Relaxed structures from a DFT study of the gas-phase reaction MoCl5 + Si(OCH3)(OSiH3)3 → Mo(OSi(OSiH3)3)Cl4 + CH3Cl; second reactant: a molecular model of a methoxy group, surface modeled: silica

They can include metastable forms and fragments. Learned potentials proposed many of the starting structures.

A free molecule (4 Cl, 9 H, 1 Mo, 4 O and 4 Si atoms, doublet), relaxed in ωB97X-D3(BJ):
22
pbc="F F F"
Mo -1.795 1.696 0.865
Cl -2.003 2.979 -0.965
Cl -3.395 1.312 2.392
Cl -2.761 -0.006 -0.391
Cl -1.26 3.589 2.021
O -0.27 0.84 1.08
Si 0.663 -0.281 0.208
O 0.529 0.118 -1.336
Si -0.218 -0.347 -2.742
H 0.851 -0.518 -3.756
H -1.155 0.713 -3.166
H -0.918 -1.635 -2.529
O 0.092 -1.727 0.56
Si -1.115 -2.558 1.33
H -2.048 -3.104 0.321
H -1.813 -1.648 2.268
H -0.47 -3.662 2.079
O 2.162 -0.083 0.734
Si 3.452 0.876 0.338
H 4.125 0.318 -0.86
H 4.376 0.876 1.494
H 2.973 2.251 0.055

The products' complex (1 C, 5 Cl, 12 H, 1 Mo, 4 O and 4 Si atoms, doublet), relaxed in ωB97X-D3(BJ):
27
pbc="F F F"
Mo 2.186 -0.957 -1.03
Cl 2.537 1.075 0.131
Cl 3.329 -2.103 0.492
Cl 0.857 0.365 -3.006
Cl 1.791 -2.839 -2.286
Cl 3.858 -0.291 -2.402
C -0.747 -0.406 -3.105
H -1.09 -0.299 -4.14
H -0.624 -1.463 -2.842
H -1.42 0.108 -2.411
O 0.519 -0.916 -0.356
Si -0.601 0.019 0.46
O -1.989 -0.79 0.341
Si -2.845 -1.823 1.303
H -3.815 -2.533 0.436
H -1.924 -2.796 1.942
H -3.564 -1.054 2.346
O -0.751 1.419 -0.305
Si -0.236 2.991 -0.274
H -1.448 3.831 -0.45
H 0.697 3.233 -1.394
H 0.393 3.297 1.03
O -0.155 0.141 1.99
Si 1.025 0.398 3.12
H 1.473 1.807 3.076
H 2.151 -0.533 2.899
H 0.393 0.119 4.434

The reactants' complex (1 C, 5 Cl, 12 H, 1 Mo, 4 O and 4 Si atoms, doublet), relaxed in ωB97X-D3(BJ):
27
pbc="F F F"
Mo -2.153 1.692 0.69
Cl -4.128 2.618 0.289
Cl -2.791 0.186 2.257
Cl -1.712 3.218 2.348
Cl -0.898 2.874 -0.742
Cl -2.554 0.068 -0.926
C 0.421 0.798 2.406
H -0.391 0.925 3.129
H 0.988 -0.11 2.642
H 1.083 1.673 2.426
O -0.16 0.684 1.079
Si 0.609 -0.384 0.024
O 0.565 0.192 -1.468
Si -0.002 0.043 -3.009
H -0.7 -1.253 -3.172
H 1.184 0.081 -3.9
H -0.899 1.174 -3.327
O 2.154 -0.42 0.503
Si 3.561 0.022 -0.238
H 4.669 -0.315 0.685
H 3.551 1.482 -0.507
H 3.717 -0.718 -1.514
O -0.032 -1.837 0.206
Si -1.265 -2.92 0.057
H -0.723 -4.232 0.485
H -1.7 -3.002 -1.356
H -2.394 -2.537 0.932
